Relaxed structures from a DFT study of one N2 molecule in amorphous silicon oxycarbide with 9% C and no H (modelled as Si42C10O64)

They can include metastable forms, forms that only their symmetry keeps from distorting, and reference structures, such as a clean host or a free molecule. Many lattices were held, and may come from another functional. Learned potentials proposed many of the starting structures, and made any amorphous part.

A cell of the film with one added N2 (10 C, 2 N, 64 O and 42 Si atoms), relaxed in r2SCAN+rVV10:
118
Lattice="11.4653 -0.0098 0.0348 -0.0104 11.7536 -0.1837 0.0364 -0.1831 11.8966" pbc="T T T"
Si 11.308 8.9 -0.077
Si 0.909 6.295 -0.045
O 1.117 7.903 -0.003
Si 8.17 8.617 0.133
O 3.397 0.638 0.301
Si 2.588 3.981 0.348
Si 5.35 9.49 0.269
O 0.213 10.359 0.443
O 9.299 5.444 0.547
Si 5.614 3.965 0.612
O 1.165 3.361 0.844
Si 8.755 3.977 0.971
C 9.832 8.277 0.971
O 3.958 9.255 1.116
C 6.955 9.522 1.229
C 3.935 3.952 1.611
Si 10.027 6.492 1.556
C 7.916 1.173 1.693
C 0.313 5.908 1.69
C 7.067 4.099 1.797
Si 3.176 0.228 1.866
Si 0.404 10.908 1.94
Si 0.205 3.986 2.02
O 4.16 6.805 1.952
Si 7.53 11.189 2.025
O 11.208 0.615 2.059
C 9.978 3.262 2.143
O 1.992 10.989 2.144
O 9.116 10.828 2.224
O 4.589 11.437 2.22
Si 9.827 1.393 2.391
Si 3.791 8.315 2.43
O 6.835 6.881 2.499
Si 9.673 9.328 2.535
O 2.877 1.572 2.665
Si 6.906 8.475 2.747
Si 7.001 2.493 2.754
Si 3.935 5.423 2.768
O 2.194 8.14 2.88
Si 3.945 2.708 3.048
O 9.394 6.234 3.047
O 11.179 9.795 3.012
Si 6.776 5.391 3.146
Si 1.273 6.75 3.141
O 5.467 2.141 3.201
O 8.424 8.741 3.439
O 0.875 3.582 3.466
O 6.764 11.306 3.5
O 5.26 5.04 3.608
C 5.278 8.977 3.557
Si 5.204 10.81 3.575
Si 9.468 3.168 3.962
C 2.533 5.706 3.992
O 9.915 1.582 4.068
O 7.843 2.93 4.093
O 0.085 6.809 4.292
O 3.298 3.185 4.49
Si 10.124 6.039 4.497
Si 1.929 4.083 4.59
O 7.465 5.458 4.619
O 10.067 4.415 4.819
O 4.215 11.249 4.789
O 4.643 6.999 5.144
N 0.931 0.338 5.225
Si 5.534 8.303 5.255
Si 3.13 6.628 5.477
O 9.378 6.766 5.72
O 7.001 7.814 5.724
Si 7.797 6.413 5.877
O 2.208 7.934 5.894
O 1.184 4.137 6.048
N 0.795 0.964 6.133
Si 4.194 10.677 6.312
O 5.026 9.295 6.405
O 3.431 5.791 6.847
O 2.735 10.322 6.921
Si 2.039 8.878 7.237
O 5.079 -0.009 7.284
O 7.55 5.627 7.251
Si 0.947 4.481 7.622
O 0.519 9.203 7.701
O 1.306 6.027 8.057
O 10.886 4.568 8.215
Si 2.878 6.389 8.258
O 2.886 8.012 8.382
O 1.962 3.517 8.461
O 10.351 7.327 8.523
O 9.539 10.075 8.622
Si 5.852 0.076 8.673
O 6.681 1.459 8.702
Si 10.715 8.901 8.731
Si 7.514 5.372 8.844
O 6.925 10.651 8.788
O 4.628 3.094 8.862
Si 10.482 5.841 9.22
O 7.064 3.897 9.27
Si 3.279 3.797 9.375
O 3.512 5.436 9.394
O 6.418 6.418 9.426
Si 6.055 2.693 9.549
O 8.94 5.54 9.572
Si 8.313 10.549 9.646
O 4.612 0.231 9.732
O 11.145 8.99 10.267
O 11.409 5.818 10.595
O 8.305 9.295 10.666
O 8.352 0.184 10.761
O 3.07 3.125 10.841
Si 6.132 6.616 11.006
O 5.288 8.005 11.161
Si 4.814 0.492 11.321
C 5.961 2.082 11.388
O 5.489 10.792 11.513
O 8.68 2.781 11.57
O 5.595 5.17 11.584
Si 7.775 1.414 11.741
O 7.544 6.991 11.71
O 2.353 5.345 11.766

A cell of the film with one added N2 (10 C, 2 N, 64 O and 42 Si atoms), relaxed in r2SCAN+rVV10:
118
Lattice="11.471 -0.129 0.153 -0.1281 11.8684 0.2918 0.1527 0.2932 11.757" pbc="T T T"
Si 3.873 5.398 0.284
O 10.307 5.03 0.427
O 3.323 6.894 0.441
O 7.344 7.141 0.37
N 0.12 10.367 0.387
Si 11.117 6.387 0.542
O 10.082 7.536 1.085
Si 3.715 8.257 1.212
O 6.794 0.234 1.369
O 8.382 3.704 1.44
O 0.816 6.326 1.475
O 4.121 4.667 1.724
O 5.262 8.078 1.749
Si 6.746 7.366 1.868
O 2.522 8.28 2.346
Si 1.284 7.227 2.719
Si 9.677 7.354 2.669
Si 8.228 4.667 2.755
C 6.621 5.715 2.793
O 9.462 5.731 2.881
Si 5.067 4.769 3.063
C 8.012 8.04 3.232
Si 6.816 11.734 3.252
O 8.235 10.921 3.393
O 0.001 11.439 3.524
C 11.264 7.972 3.559
O 5.603 10.634 3.595
O 5.49 3.319 3.653
O 1.766 6.06 3.747
O 8.427 3.597 3.956
Si 0.003 9.885 4.042
O 10.263 1.532 4.155
Si 6.83 6.872 4.226
O 4.243 5.498 4.285
Si 8.362 9.549 4.308
Si 0.058 0.702 4.438
C 7.138 1.115 4.477
O 5.598 7.944 4.473
Si 8.797 2.166 4.62
O 4.199 1.34 4.692
O 1.565 1.257 4.754
Si 5.569 9.552 4.84
Si 5.555 2.239 4.869
Si 2.924 6.208 4.853
O 1.429 9.906 4.919
O 3.002 7.808 5.118
C 9.952 9.478 5.229
Si 10.649 7.706 5.346
O 7.093 5.926 5.526
O 9.655 6.431 5.625
Si 2.903 1.259 5.679
C 7.125 9.829 5.715
Si 1.954 8.758 5.938
O 4.408 9.948 5.903
Si 7.163 11.647 6.144
O 9.135 2.562 6.153
O 2.43 5.605 6.279
O 11.095 11.733 6.323
O 5.347 2.991 6.385
Si 8.331 6.122 6.549
C 0.471 7.85 6.5
Si 9.888 10.691 6.62
O 2.839 2.568 6.653
O 8.633 11.708 6.841
O 6.073 0.109 6.854
O 3.219 11.992 7.1
Si 1.245 6.275 7.163
O 8.039 7.571 7.215
Si 7.039 8.809 7.286
O 11.478 5.106 7.383
O 5.491 8.219 7.447
O 2.708 9.013 7.374
Si 4.289 9.329 7.452
Si 4.143 2.91 7.582
Si 8.972 2.961 7.68
C 8.659 4.838 7.856
O 10.07 9.76 7.923
Si 4.593 11.969 8.049
Si 10.984 8.443 8.099
O 7.726 2.085 8.25
Si 10.278 5.533 8.406
O 10.29 2.592 8.596
O 3.534 4.013 8.646
O 1.812 6.668 8.65
O 10.172 7.133 8.645
O 7.328 9.674 8.655
C 4.81 1.596 8.792
C 4.612 10.384 8.988
O 0.524 9.043 9.085
Si 6.484 2.295 9.272
O 6.296 3.931 9.273
Si 7.565 4.956 9.363
O 7.178 6.511 9.564
O 1.166 3.331 9.674
Si 1.46 7.878 9.693
O 10.749 4.873 9.774
Si 6.213 9.937 9.816
Si 11.038 3.278 9.874
Si 2.695 3.737 10.031
O 2.718 8.734 10.148
Si 3.852 1.09 10.355
Si 3.406 10.16 10.435
O 5.825 8.51 10.508
O 2.716 11.662 10.453
O 7.001 1.734 10.722
O 8.313 4.507 10.713
O 0.578 7.216 10.832
O 3.14 2.422 10.872
Si 6.481 7.096 10.889
O 6.712 10.971 10.992
O 2.971 4.944 11.07
O 10.298 2.898 11.287
O 5.476 5.913 11.347
O 4.857 0.602 11.53
Si 6.463 0.454 11.575
Si 9.407 4.167 11.845
N 11.046 11.226 11.782
O 3.857 9.859 12.002

A cell of the film with one added N2 (10 C, 2 N, 64 O and 42 Si atoms), relaxed in r2SCAN+rVV10:
118
Lattice="11.471 -0.129 0.153 -0.1281 11.8684 0.2918 0.1527 0.2932 11.757" pbc="T T T"
Si 3.898 5.398 0.278
O 10.34 5.016 0.424
O 3.349 6.895 0.434
O 7.369 7.139 0.365
N 0.064 10.271 0.363
Si 11.144 6.377 0.538
O 10.104 7.522 1.079
Si 3.741 8.256 1.207
O 6.818 0.23 1.365
O 8.409 3.696 1.434
O 0.845 6.322 1.47
O 4.143 4.666 1.718
O 5.288 8.076 1.743
Si 6.77 7.362 1.863
O 2.548 8.277 2.342
Si 8.253 4.66 2.748
Si 1.31 7.223 2.714
Si 9.702 7.345 2.664
C 6.645 5.71 2.786
O 9.487 5.723 2.878
Si 5.09 4.765 3.056
C 8.037 8.033 3.228
Si 6.84 11.728 3.247
O 8.259 10.915 3.388
O 0.025 11.434 3.518
O 5.513 3.314 3.644
C 11.288 7.966 3.553
O 5.628 10.628 3.59
O 1.791 6.057 3.743
O 8.45 3.59 3.95
Si 0.027 9.88 4.035
O 10.287 1.526 4.15
Si 6.854 6.865 4.221
O 4.268 5.493 4.28
Si 8.387 9.543 4.302
Si 0.083 0.697 4.433
C 7.162 1.109 4.472
O 5.623 7.938 4.468
Si 8.821 2.159 4.615
O 1.59 1.252 4.748
O 4.224 1.335 4.686
Si 2.95 6.205 4.848
Si 5.593 9.546 4.835
Si 5.58 2.234 4.861
O 1.454 9.901 4.912
O 3.027 7.805 5.114
C 9.977 9.473 5.223
Si 10.674 7.701 5.341
O 7.118 5.919 5.521
O 9.68 6.427 5.621
Si 2.928 1.255 5.673
C 7.149 9.824 5.71
Si 1.978 8.755 5.933
O 4.433 9.944 5.898
O 9.159 2.558 6.147
Si 7.188 11.642 6.139
O 2.456 5.602 6.274
O 11.12 11.728 6.318
O 5.373 2.987 6.377
Si 8.355 6.117 6.545
C 0.496 7.846 6.494
O 2.865 2.565 6.647
Si 9.912 10.686 6.613
O 6.099 0.104 6.85
O 8.658 11.704 6.835
O 3.244 11.989 7.095
Si 1.271 6.272 7.158
O 8.061 7.565 7.211
Si 7.062 8.804 7.282
O 11.505 5.102 7.378
O 5.514 8.216 7.443
O 2.732 9.011 7.37
Si 4.312 9.327 7.449
Si 4.17 2.908 7.575
Si 8.998 2.957 7.674
C 8.685 4.833 7.851
O 10.093 9.755 7.916
Si 4.617 11.966 8.044
Si 11.008 8.437 8.093
O 7.754 2.08 8.246
Si 10.304 5.528 8.4
O 10.319 2.589 8.587
O 3.562 4.014 8.635
O 1.839 6.667 8.645
O 10.196 7.128 8.638
O 7.351 9.671 8.65
C 4.836 1.593 8.785
C 4.635 10.382 8.984
O 0.546 9.038 9.08
Si 6.511 2.291 9.267
O 6.323 3.927 9.27
Si 7.592 4.951 9.359
O 7.206 6.506 9.561
O 1.196 3.328 9.667
Si 1.484 7.876 9.689
O 10.777 4.868 9.769
Si 6.236 9.934 9.811
Si 11.068 3.273 9.866
Si 2.725 3.74 10.021
O 2.736 8.738 10.147
Si 3.879 1.092 10.351
Si 3.428 10.162 10.433
O 5.849 8.506 10.503
O 2.739 11.665 10.454
O 7.026 1.73 10.717
O 8.343 4.501 10.708
O 0.601 7.211 10.826
O 3.181 2.432 10.864
Si 6.506 7.093 10.884
O 6.734 10.966 10.988
O 2.996 4.949 11.06
O 10.327 2.888 11.278
O 5.502 5.91 11.343
O 4.881 0.598 11.527
Si 6.487 0.45 11.57
N 10.966 11.065 11.708
Si 9.436 4.157 11.84
O 3.88 9.86 11.999

A cell of the film with one added N2 (10 C, 2 N, 64 O and 42 Si atoms), relaxed in r2SCAN+rVV10:
118
Lattice="11.471 -0.129 0.153 -0.1281 11.8684 0.2918 0.1527 0.2932 11.757" pbc="T T T"
Si 3.898 5.397 0.271
O 10.328 5.032 0.41
O 3.348 6.893 0.427
O 7.369 7.143 0.354
Si 11.144 6.386 0.528
O 10.118 7.543 1.069
Si 3.74 8.256 1.197
O 6.816 0.232 1.356
O 8.408 3.703 1.424
O 0.841 6.32 1.464
O 4.144 4.666 1.711
O 5.287 8.079 1.734
Si 6.771 7.368 1.853
O 2.542 8.28 2.328
Si 8.254 4.668 2.738
Si 1.308 7.222 2.707
Si 9.703 7.358 2.651
C 6.645 5.715 2.777
O 9.487 5.735 2.86
Si 5.092 4.769 3.049
C 8.037 8.041 3.217
Si 6.84 11.734 3.239
O 8.258 10.922 3.384
C 11.289 7.971 3.546
O 0.025 11.436 3.51
O 5.515 3.319 3.639
O 5.628 10.632 3.581
O 1.791 6.056 3.734
O 8.454 3.598 3.94
Si 0.026 9.884 4.031
O 10.287 1.532 4.14
Si 6.855 6.871 4.21
O 4.268 5.497 4.271
Si 8.386 9.549 4.294
Si 0.082 0.701 4.423
C 7.162 1.115 4.464
O 5.623 7.944 4.457
Si 8.821 2.166 4.604
O 1.589 1.256 4.739
O 4.224 1.34 4.678
Si 2.95 6.207 4.84
Si 5.593 9.551 4.826
Si 5.58 2.238 4.855
O 1.453 9.905 4.907
O 3.024 7.807 5.103
C 9.975 9.476 5.217
Si 10.671 7.704 5.333
O 7.116 5.925 5.511
O 9.678 6.429 5.611
Si 2.926 1.259 5.665
C 7.149 9.828 5.702
Si 1.977 8.756 5.925
O 4.431 9.945 5.889
O 9.158 2.562 6.138
Si 7.187 11.646 6.131
O 2.454 5.603 6.264
O 11.118 11.733 6.308
O 5.372 2.991 6.371
Si 8.354 6.121 6.535
C 0.494 7.847 6.486
O 2.864 2.568 6.639
Si 9.912 10.691 6.607
O 6.097 0.107 6.841
O 8.657 11.707 6.831
Si 1.268 6.272 7.149
O 3.243 11.991 7.085
O 8.061 7.569 7.202
Si 7.062 8.807 7.273
O 11.501 5.104 7.368
O 5.514 8.217 7.434
O 2.731 9.01 7.361
Si 4.311 9.328 7.439
Si 4.168 2.909 7.568
Si 8.995 2.96 7.664
C 8.682 4.836 7.84
O 10.094 9.758 7.91
Si 4.615 11.967 8.035
Si 11.007 8.44 8.086
O 7.751 2.082 8.236
Si 10.301 5.53 8.391
O 10.314 2.592 8.579
O 3.561 4.015 8.629
O 1.838 6.666 8.634
O 10.194 7.131 8.63
O 7.35 9.672 8.643
C 4.833 1.593 8.778
C 4.633 10.383 8.973
O 0.545 9.038 9.073
Si 6.508 2.29 9.258
O 6.32 3.927 9.261
Si 7.588 4.952 9.348
O 7.202 6.507 9.551
O 1.193 3.333 9.657
Si 1.485 7.875 9.678
O 10.773 4.87 9.76
Si 6.232 9.934 9.802
Si 11.065 3.275 9.857
Si 2.722 3.74 10.014
O 2.739 8.735 10.136
Si 3.874 1.09 10.343
Si 3.427 10.161 10.421
O 2.736 11.662 10.448
O 5.845 8.506 10.493
O 7.029 1.726 10.706
O 8.338 4.501 10.696
O 0.609 7.209 10.819
N 10.565 11.663 10.808
O 3.171 2.428 10.856
Si 6.505 7.094 10.875
O 6.725 10.966 10.979
O 2.997 4.947 11.054
O 10.325 2.896 11.271
O 5.503 5.911 11.337
O 4.878 0.603 11.52
Si 6.484 0.45 11.562
N 9.904 11.219 11.585
Si 9.432 4.166 11.829
O 3.876 9.859 11.989

A cell of the film with one added N2 (10 C, 2 N, 64 O and 42 Si atoms), relaxed in r2SCAN+rVV10:
118
Lattice="11.471 -0.129 0.153 -0.1281 11.8684 0.2918 0.1527 0.2932 11.757" pbc="T T T"
Si 3.906 5.395 0.277
O 10.293 5.071 0.392
O 3.351 6.889 0.432
O 7.375 7.138 0.366
Si 11.136 6.404 0.528
O 10.121 7.565 1.081
Si 3.743 8.251 1.203
O 6.817 0.229 1.365
O 8.416 3.7 1.433
O 0.831 6.32 1.464
O 4.156 4.669 1.718
O 5.289 8.072 1.741
Si 6.775 7.362 1.863
N 1.614 2.777 1.989
N 0.588 3.207 1.963
O 2.543 8.275 2.331
Si 8.265 4.665 2.747
Si 1.309 7.217 2.709
Si 9.707 7.359 2.661
C 6.654 5.711 2.787
O 9.495 5.736 2.864
Si 5.1 4.764 3.057
C 8.04 8.038 3.227
Si 6.841 11.731 3.248
O 8.261 10.919 3.39
O 0.032 11.435 3.525
O 5.521 3.314 3.646
C 11.295 7.967 3.557
O 5.629 10.63 3.59
O 1.8 6.045 3.726
O 8.466 3.595 3.949
Si 0.032 9.88 4.042
O 10.285 1.516 4.163
Si 6.859 6.868 4.22
O 4.274 5.49 4.28
Si 8.389 9.546 4.302
Si 0.084 0.692 4.444
C 7.164 1.112 4.472
O 5.626 7.94 4.465
Si 8.822 2.162 4.617
O 4.224 1.339 4.687
O 1.587 1.253 4.763
Si 2.951 6.199 4.841
Si 5.596 9.547 4.834
Si 5.582 2.235 4.863
O 1.459 9.902 4.917
O 3.023 7.8 5.103
C 9.979 9.472 5.224
Si 10.675 7.699 5.34
O 7.118 5.921 5.521
O 9.68 6.425 5.617
Si 2.93 1.256 5.678
C 7.152 9.825 5.71
Si 1.982 8.749 5.931
O 4.434 9.94 5.897
Si 7.19 11.643 6.139
O 9.156 2.559 6.151
O 2.452 5.596 6.264
O 11.125 11.72 6.328
O 5.377 2.987 6.379
Si 8.357 6.116 6.543
C 0.498 7.843 6.492
Si 9.912 10.683 6.617
O 2.869 2.566 6.652
O 6.101 0.105 6.848
O 8.66 11.703 6.836
O 3.247 11.987 7.095
Si 1.27 6.267 7.152
O 8.065 7.565 7.21
Si 7.067 8.804 7.281
O 11.501 5.1 7.37
O 5.52 8.213 7.442
O 2.739 8.999 7.367
Si 4.317 9.323 7.447
Si 4.175 2.907 7.578
Si 8.999 2.956 7.678
C 8.686 4.832 7.848
O 10.091 9.749 7.918
Si 4.62 11.964 8.044
Si 11.011 8.436 8.091
O 7.756 2.078 8.251
Si 10.304 5.529 8.396
O 10.319 2.589 8.594
O 3.569 4.015 8.638
O 1.84 6.659 8.639
O 10.199 7.128 8.637
O 7.355 9.67 8.649
C 4.837 1.59 8.787
C 4.64 10.379 8.981
O 0.557 9.039 9.069
Si 6.51 2.29 9.268
O 6.318 3.927 9.261
Si 7.591 4.946 9.354
O 7.217 6.502 9.564
O 1.2 3.334 9.662
Si 1.492 7.874 9.679
O 10.782 4.872 9.764
Si 6.24 9.933 9.81
Si 11.072 3.28 9.866
Si 2.729 3.737 10.02
O 2.751 8.728 10.136
Si 3.876 1.085 10.35
Si 3.433 10.156 10.426
O 5.856 8.504 10.501
O 2.739 11.656 10.451
O 7.023 1.73 10.72
O 8.338 4.473 10.697
O 0.612 7.221 10.823
O 3.172 2.422 10.86
Si 6.514 7.092 10.884
O 6.734 10.967 10.987
O 3.002 4.939 11.066
O 10.345 2.906 11.286
O 5.508 5.909 11.339
O 4.878 0.594 11.527
Si 6.484 0.449 11.571
Si 9.435 4.167 11.836
O 3.88 9.854 11.994

A cell of the film with one added N2 (10 C, 2 N, 64 O and 42 Si atoms), relaxed in r2SCAN+rVV10:
118
Lattice="11.471 -0.129 0.153 -0.1281 11.8684 0.2918 0.1527 0.2932 11.757" pbc="T T T"
O 3.716 9.554 0.321
Si 3.894 5.386 0.357
O 7.364 7.13 0.446
O 10.321 5.014 0.503
O 3.342 6.88 0.52
Si 11.133 6.371 0.615
O 10.105 7.525 1.16
Si 3.733 8.245 1.288
O 6.805 0.218 1.447
N 1.089 3.111 1.484
O 8.399 3.686 1.514
O 0.833 6.312 1.55
O 4.135 4.649 1.797
O 5.279 8.066 1.825
Si 6.762 7.351 1.944
O 2.534 8.271 2.417
N 1.101 3.238 2.589
Si 9.693 7.339 2.742
Si 8.245 4.65 2.829
Si 1.299 7.215 2.794
C 6.636 5.698 2.867
O 9.478 5.716 2.952
Si 5.081 4.751 3.136
C 8.027 8.023 3.308
Si 6.828 11.717 3.33
O 8.247 10.904 3.471
C 11.279 7.957 3.635
O 0.013 11.422 3.604
O 5.503 3.301 3.726
O 5.616 10.615 3.671
O 1.783 6.048 3.819
O 8.445 3.579 4.03
Si 0.016 9.869 4.122
O 10.272 1.507 4.238
Si 6.845 6.853 4.301
O 4.256 5.48 4.358
Si 8.376 9.531 4.384
Si 0.071 0.682 4.522
O 5.613 7.926 4.548
C 7.15 1.097 4.554
Si 8.808 2.147 4.697
O 1.581 1.221 4.841
O 4.213 1.321 4.768
Si 5.568 2.221 4.944
Si 2.939 6.191 4.928
Si 5.582 9.534 4.916
O 1.444 9.887 4.997
O 3.016 7.791 5.195
C 9.965 9.459 5.307
Si 10.663 7.688 5.423
O 7.108 5.906 5.601
O 9.669 6.413 5.7
Si 2.919 1.237 5.759
C 7.138 9.812 5.791
Si 1.968 8.74 6.016
O 4.421 9.93 5.979
O 9.142 2.547 6.23
Si 7.176 11.629 6.22
O 2.442 5.585 6.351
O 11.106 11.712 6.406
O 5.362 2.975 6.459
Si 8.345 6.105 6.625
C 0.485 7.831 6.576
O 2.855 2.549 6.73
Si 9.898 10.671 6.699
O 8.645 11.69 6.919
Si 1.259 6.257 7.238
O 3.237 11.973 7.18
O 5.961 11.96 7.224
O 8.052 7.553 7.289
Si 7.052 8.792 7.363
O 11.491 5.089 7.46
O 5.505 8.202 7.524
O 2.722 8.996 7.453
Si 4.302 9.314 7.53
Si 4.158 2.894 7.658
Si 8.986 2.946 7.758
C 8.673 4.822 7.932
O 10.08 9.739 8.001
Si 4.609 11.953 8.129
Si 10.997 8.424 8.176
O 7.744 2.07 8.334
Si 10.292 5.516 8.482
O 10.309 2.579 8.668
O 3.549 4 8.716
O 1.83 6.651 8.723
O 10.184 7.116 8.721
O 7.341 9.657 8.731
C 4.825 1.58 8.869
C 4.627 10.368 9.066
O 0.539 9.023 9.159
O 6.309 3.918 9.349
Si 6.498 2.281 9.351
Si 7.577 4.943 9.437
O 7.193 6.499 9.637
O 1.184 3.319 9.751
Si 1.477 7.861 9.767
Si 11.056 3.263 9.949
O 10.763 4.857 9.852
Si 6.227 9.923 9.893
Si 2.713 3.727 10.104
O 2.731 8.72 10.227
Si 3.866 1.077 10.432
Si 3.418 10.147 10.511
O 2.727 11.648 10.536
O 5.842 8.498 10.589
O 7.012 1.723 10.803
O 8.324 4.5 10.79
O 3.171 2.418 10.944
O 0.597 7.194 10.905
Si 6.501 7.084 10.965
O 2.996 4.94 11.134
O 6.725 10.959 11.068
O 10.302 2.879 11.354
O 5.5 5.901 11.427
O 4.868 0.584 11.609
Si 6.474 0.44 11.652
Si 9.42 4.152 11.917

A cell of the film with one added N2 (10 C, 2 N, 64 O and 42 Si atoms), relaxed in r2SCAN+rVV10:
118
Lattice="11.471 -0.129 0.153 -0.1281 11.8684 0.2918 0.1527 0.2932 11.757" pbc="T T T"
Si 3.928 5.441 0.211
O 7.397 7.188 0.297
O 10.356 5.076 0.353
O 3.378 6.938 0.368
Si 11.172 6.43 0.47
O 10.145 7.586 1.012
Si 3.769 8.3 1.139
O 6.844 0.28 1.298
O 8.433 3.749 1.366
O 0.869 6.365 1.405
O 4.173 4.711 1.652
O 5.315 8.125 1.677
Si 6.799 7.413 1.795
O 2.571 8.323 2.27
Si 1.336 7.267 2.649
Si 9.73 7.402 2.593
Si 8.281 4.713 2.68
C 6.673 5.76 2.72
O 9.514 5.779 2.803
Si 5.119 4.813 2.99
C 8.064 8.085 3.161
Si 6.867 11.778 3.181
O 8.286 10.968 3.324
C 11.317 8.016 3.488
O 5.655 10.677 3.523
O 0.053 11.481 3.452
O 5.543 3.364 3.581
O 1.818 6.101 3.676
O 8.482 3.642 3.881
Si 0.054 9.929 3.973
O 10.314 1.576 4.083
O 4.295 5.541 4.213
Si 6.881 6.916 4.153
Si 8.414 9.594 4.235
Si 0.109 0.745 4.365
C 7.189 1.159 4.406
O 5.65 7.989 4.4
Si 8.848 2.21 4.546
O 4.251 1.384 4.619
O 1.616 1.3 4.681
Si 5.607 2.283 4.797
Si 2.976 6.251 4.782
Si 5.62 9.596 4.768
O 1.481 9.949 4.849
O 3.052 7.851 5.046
C 10.003 9.52 5.159
Si 10.699 7.748 5.274
O 7.143 5.97 5.454
Si 2.953 1.303 5.606
O 9.705 6.474 5.552
C 7.176 9.874 5.644
O 4.459 9.99 5.831
Si 2.005 8.801 5.868
O 9.183 2.607 6.08
Si 7.215 11.691 6.073
O 2.481 5.647 6.206
O 5.398 3.035 6.313
O 11.146 11.777 6.25
C 0.522 7.892 6.428
Si 8.382 6.166 6.476
Si 9.939 10.735 6.549
O 2.89 2.612 6.581
O 3.399 0.167 6.735
O 6.125 0.152 6.783
O 8.684 11.752 6.771
Si 1.295 6.317 7.091
O 8.091 7.616 7.142
O 0.057 5.278 7.158
Si 7.09 8.853 7.215
O 2.76 9.054 7.304
O 5.543 8.263 7.376
Si 4.339 9.372 7.381
Si 4.194 2.953 7.51
Si 9.02 3.007 7.607
Si 4.771 0.144 7.686
C 8.709 4.882 7.783
O 10.121 9.804 7.853
Si 11.034 8.484 8.028
O 7.777 2.128 8.18
Si 10.328 5.575 8.334
O 10.34 2.641 8.52
O 3.586 4.058 8.571
O 1.866 6.71 8.576
O 10.221 7.176 8.573
O 7.379 9.718 8.585
C 4.859 1.638 8.721
C 4.662 10.427 8.915
O 0.574 9.083 9.015
Si 6.534 2.339 9.201
O 6.346 3.975 9.201
Si 7.614 5.001 9.289
O 7.23 6.556 9.491
O 1.218 3.377 9.601
Si 1.513 7.92 9.62
O 10.8 4.915 9.703
Si 6.261 9.982 9.743
Si 11.09 3.32 9.8
Si 2.747 3.783 9.956
O 2.767 8.78 10.078
Si 3.901 1.135 10.286
O 5.876 8.554 10.437
Si 3.456 10.205 10.363
O 2.764 11.705 10.39
O 8.364 4.551 10.639
O 7.052 1.78 10.652
N 10.618 11.714 10.725
O 3.196 2.471 10.798
Si 6.534 7.141 10.817
O 0.636 7.254 10.761
O 6.757 11.018 10.917
O 3.025 4.991 10.996
O 10.348 2.941 11.213
O 5.532 5.955 11.276
N 9.998 11.138 11.447
Si 6.511 0.499 11.504
O 4.905 0.647 11.462
Si 9.458 4.212 11.771
O 3.905 9.904 11.931

A cell of the film with one added N2 (10 C, 2 N, 64 O and 42 Si atoms), relaxed in r2SCAN+rVV10:
118
Lattice="11.7218 -0.2661 -0.0354 -0.2665 11.6506 -0.3247 -0.0356 -0.3248 11.7668" pbc="T T T"
Si 9.344 10.247 -0.113
O 9.819 6.555 0.36
N 2.069 4.088 0.459
N 1.773 5.16 0.469
O 7.284 6.347 0.942
Si 1.512 8.663 0.964
Si 8.974 3.234 1.122
O 10.21 2.181 1.177
O 1.456 10.219 1.385
Si 1.72 0.159 1.545
Si 6.449 1.564 1.506
O 2.945 8.057 1.512
O 9.249 10.095 1.503
Si 8.805 6.285 1.628
O 0.252 7.972 1.711
O 7.641 2.591 1.754
O 6.916 0.122 2.052
O 0.395 0.87 2.13
O 2.939 0.842 2.295
Si 11.173 1.834 2.406
O 5.187 2.035 2.394
C 9.206 4.603 2.427
O 0.12 3.554 2.841
C 9.245 7.554 2.902
Si 8.68 9.422 2.879
Si 11.123 7.448 3.034
O 7.046 9.669 3.014
Si 3.318 8.031 3.093
Si 6.246 11.088 3.145
Si 4.163 1.129 3.275
O 4.624 11.336 3.266
Si 10.876 4.468 3.425
O 11.541 5.939 3.535
O 10.139 1.385 3.565
O 4.79 8.458 3.625
O 2.963 6.592 3.743
O 2.412 9.149 3.757
O 6.842 7.051 3.908
O 9.238 10.297 4.138
Si 8.479 4.008 4.178
O -0.143 8.803 4.173
O 1.122 11.225 4.281
O 7.616 2.642 4.36
Si 8.373 6.861 4.445
O 3.713 1.997 4.579
Si 1.171 9.631 4.596
O 7.013 0.166 4.837
Si 5.713 7.807 4.79
C 10.165 3.772 4.997
Si 10.44 1.985 5.053
O 0.287 1.877 5.331
O 5.332 3.936 5.349
O 2.823 4.537 5.258
Si 3.121 6.133 5.305
Si 7.58 1.503 5.535
C 8.009 5.297 5.489
O 8.985 7.943 5.474
Si 3.841 3.294 5.552
Si 9.391 10.919 5.634
Si 0.753 0.416 5.818
C 4.851 6.63 5.896
O 6.535 8.744 5.886
O 10.971 10.879 5.988
Si 6.091 5.196 6.087
C 9.267 1.07 6.154
O 1.446 9.47 6.169
O 2.052 6.936 6.273
Si 9.555 4.55 6.572
Si 8.022 8.594 6.59
O 6.668 2.091 6.753
O 8.593 10.082 6.8
O 1.72 0.614 7.077
O 3.526 2.883 7.089
Si 2.023 8.344 7.147
O 10.851 5.263 7.362
O 3.593 8.654 7.515
Si 4.588 7.375 7.595
O 8.219 7.486 7.775
Si 9.675 1.657 7.86
C 6.252 4.878 7.926
Si 7.03 3.157 7.952
C 8.887 3.382 7.961
O 1.336 4.088 8.027
O 11.31 1.577 8.057
Si 2.675 3.242 8.432
O 3.77 6.227 8.432
Si 0.968 1.019 8.454
O 5.938 7.56 8.495
O 1.115 8.422 8.477
Si 0.14 5.018 8.609
Si 7.2 6.449 8.552
O 0.429 11.324 8.993
O 9.061 0.764 9.082
Si 4.754 5.147 9.139
O 2.056 1.957 9.202
O 6.454 2.422 9.292
O 1.002 6.101 9.433
O 3.761 3.907 9.452
Si 9.201 4.052 9.706
O 10.838 4.185 9.733
Si 0.616 7.617 9.788
O 10.721 7.363 9.902
C 8.18 5.774 10.014
O 5.387 5.858 10.498
Si 9.452 0.999 10.663
Si 9.381 7.03 10.747
O 11.075 0.94 10.788
Si 6.86 2.502 10.849
Si 0.286 -0.119 10.867
C 8.707 2.719 11.008
O 1.356 8.13 11.132
O 8.721 8.513 11.052
O 10.872 10.05 11.163
Si 6.772 5.417 11.263
O 8.873 -0.34 11.457
O 6.353 3.873 11.547
O 1.64 0.116 11.716
O 6.178 1.267 11.66
